Relaxed structures: R-3m AgScO2(01-12) on P21/c TaON(11-1)

2 cells of AgScO2(01-12) on 1 of TaON(11-1), with [2-1-10] along [101]; the film is strained by +2.7% and −2.2% in the plane and +0.3% along its normal. The learned potential PET-MAD placed the film on the substrate, for up to three pairs of terminations. DFT then relaxed up to 6 Å on each side of the interface, with the rest of the substrate held and the rest of the film rigid, and the same atoms of each slab alone.

The interface (14 Ag, 24 N, 52 O, 14 Sc and 24 Ta atoms), relaxed in r2SCAN+rVV10:
128
Lattice="6.5438 0 0 3.1038 6.3443 0 0 0 50.4" pbc="T T F"
O 4.089 2.143 7.316
N 1.186 1.317 7.614
N 5.754 4.385 7.658
O 5.665 0.135 8.072
Ta 5.869 2.36 8.083
Ta 4.271 5.789 8.326
O 2.901 4.214 8.365
Ta 7.475 5.063 8.63
Ta 2.66 2.187 8.661
N 3.007 0.143 9.095
N 7.354 3.153 9.333
O 4.774 2.341 9.681
O 3.967 6.031 10.257
N 7.826 5.365 10.646
N 2.562 2.02 10.831
Ta 5.969 6.264 11.136
O 5.7 4.272 11.346
Ta 7.719 3.397 11.377
Ta 4.399 2.723 11.604
O 6.407 1.862 11.689
Ta 9.214 6.247 11.876
N 3.019 4.136 12.132
N 4.255 0.787 12.36
O 1.554 0.071 12.691
O 7.421 3.72 13.363
N 4.733 3.007 13.697
N 9.066 6.002 13.928
Ta 2.867 3.895 14.185
O 2.597 1.918 14.416
Ta 4.587 1.079 14.458
Ta 1.284 0.357 14.66
O 6.378 5.863 14.703
Ta 6.108 3.886 14.934
N 6.453 1.779 15.191
N 4.242 4.774 15.422
O 8.098 4.061 15.756
O 4.317 1.366 16.428
N 1.629 0.652 16.762
N 5.963 3.648 16.993
Ta 6.307 1.541 17.25
Ta 4.587 5.069 17.523
O 9.141 5.908 17.48
Ta 7.828 4.348 17.725
O 3.274 3.509 17.768
Ta 3.004 1.532 17.999
N 6.453 5.769 18.256
N 7.683 2.42 18.486
O 4.994 1.707 18.82
O 4.317 5.356 19.493
N 8.183 4.653 19.82
N 2.867 1.289 20.057
Ta 6.304 5.522 20.333
Ta 1.497 2.719 20.526
O 6.021 3.567 20.553
O 6.697 1.155 20.794
Ta 4.712 1.976 20.806
Ta 3.019 5.533 21.091
N 3.345 3.42 21.352
N 4.583 0.027 21.588
O 4.981 5.793 21.936
O 7.72 2.969 22.457
N 5.029 2.19 22.855
N 2.892 5.292 23.186
Ta 3.194 3.2 23.442
Ta 4.954 0.331 23.735
O 6.656 5.155 23.829
Ta 6.497 3.125 23.951
Ta 4.722 5.915 23.978
O 3.035 1.2 24.12
N 6.711 1.176 24.493
N 4.656 3.966 24.563
O 1.776 3.332 24.818
O 7.928 6.32 25.808
O 4.827 6.136 26.069
Sc 6.548 0.919 26.634
Sc 3.22 1.115 26.594
Ag 7.998 4.342 26.873
Ag 4.9 4.211 26.981
O 4.929 2.148 27.302
O 1.573 2.186 27.338
O 3.265 0.422 28.584
O 6.523 0.363 28.669
Sc 1.615 1.594 29.298
Sc 4.896 1.595 29.298
Ag 3.153 4.758 29.325
Ag 6.47 4.808 29.328
O 3.255 2.787 29.929
O 6.526 2.807 29.931
O 1.621 1.081 31.36
O 4.893 1.081 31.36
Sc 3.252 2.283 31.956
Sc 6.524 2.283 31.956
Ag 4.805 5.455 31.953
Ag 8.077 5.455 31.953
O 4.884 3.486 32.55
O 8.155 3.486 32.55
O 3.236 1.859 34.022
O 6.508 1.859 34.022
Sc 1.596 3.061 34.618
Sc 4.868 3.061 34.618
Ag 3.149 6.233 34.615
Ag 6.421 6.233 34.615
O 3.227 4.264 35.212
O 6.499 4.264 35.212
O 1.579 2.637 36.684
O 4.851 2.637 36.684
Ag 1.66 0.667 37.278
Ag 4.932 0.667 37.278
Sc 3.211 3.839 37.28
Sc 6.483 3.839 37.28
O 4.842 5.042 37.875
O 8.114 5.042 37.875
O 3.206 3.365 39.311
O 6.478 3.365 39.311
Ag 3.29 1.396 39.872
Ag 6.562 1.396 39.872
Sc 4.844 4.528 39.941
Sc 8.116 4.528 39.941
O 3.21 5.782 40.48
O 6.482 5.782 40.48
O 4.84 4.158 42.001
O 8.112 4.158 42.001
Ag 1.658 2.153 42.48
Ag 4.93 2.153 42.48
Sc 3.208 5.529 42.482
Sc 6.48 5.529 42.482
O 1.739 0.199 43.092
O 5.011 0.199 43.092

The strained slab of R-3m AgScO2(01-12) alone (14 Ag, 28 O and 14 Sc atoms), relaxed in r2SCAN+rVV10:
56
Lattice="6.5438 0 0 3.1038 6.3443 0 0 0 30.24" pbc="T T F"
O 4.744 5.961 6.65
O 8.015 5.961 6.65
Sc 3.276 0.633 7.25
Sc 6.548 0.633 7.25
Ag 4.822 4.015 7.281
Ag 8.093 4.015 7.281
O 1.637 2.009 7.732
O 4.908 2.009 7.732
O 3.272 0.375 9.251
O 6.544 0.375 9.251
Sc 1.636 1.63 9.794
Sc 4.908 1.63 9.794
Ag 3.189 4.76 9.859
Ag 6.461 4.76 9.859
O 3.272 2.792 10.423
O 6.544 2.792 10.423
O 1.636 1.105 11.863
O 4.908 1.105 11.863
Sc 3.268 2.307 12.459
Sc 6.54 2.307 12.459
Ag 4.821 5.479 12.457
Ag 8.093 5.479 12.457
O 4.899 3.51 13.054
O 8.171 3.51 13.054
O 3.252 1.883 14.526
O 6.524 1.883 14.526
Sc 1.611 3.085 15.122
Sc 4.883 3.085 15.122
Ag 3.164 6.257 15.119
Ag 6.436 6.257 15.119
O 3.243 4.288 15.716
O 6.515 4.288 15.716
O 1.595 2.661 17.188
O 4.867 2.661 17.188
Ag 1.676 0.691 17.782
Ag 4.948 0.691 17.782
Sc 3.227 3.863 17.784
Sc 6.498 3.863 17.784
O 4.858 5.066 18.378
O 8.13 5.066 18.378
O 3.221 3.389 19.814
O 6.493 3.389 19.814
Ag 3.306 1.421 20.376
Ag 6.577 1.421 20.376
Sc 4.859 4.552 20.445
Sc 8.131 4.552 20.445
O 3.225 5.806 20.983
O 6.497 5.806 20.983
O 4.856 4.182 22.505
O 8.128 4.182 22.505
Ag 1.674 2.177 22.984
Ag 4.946 2.177 22.984
Sc 3.224 5.553 22.986
Sc 6.495 5.553 22.986
O 1.755 0.224 23.596
O 5.026 0.224 23.596
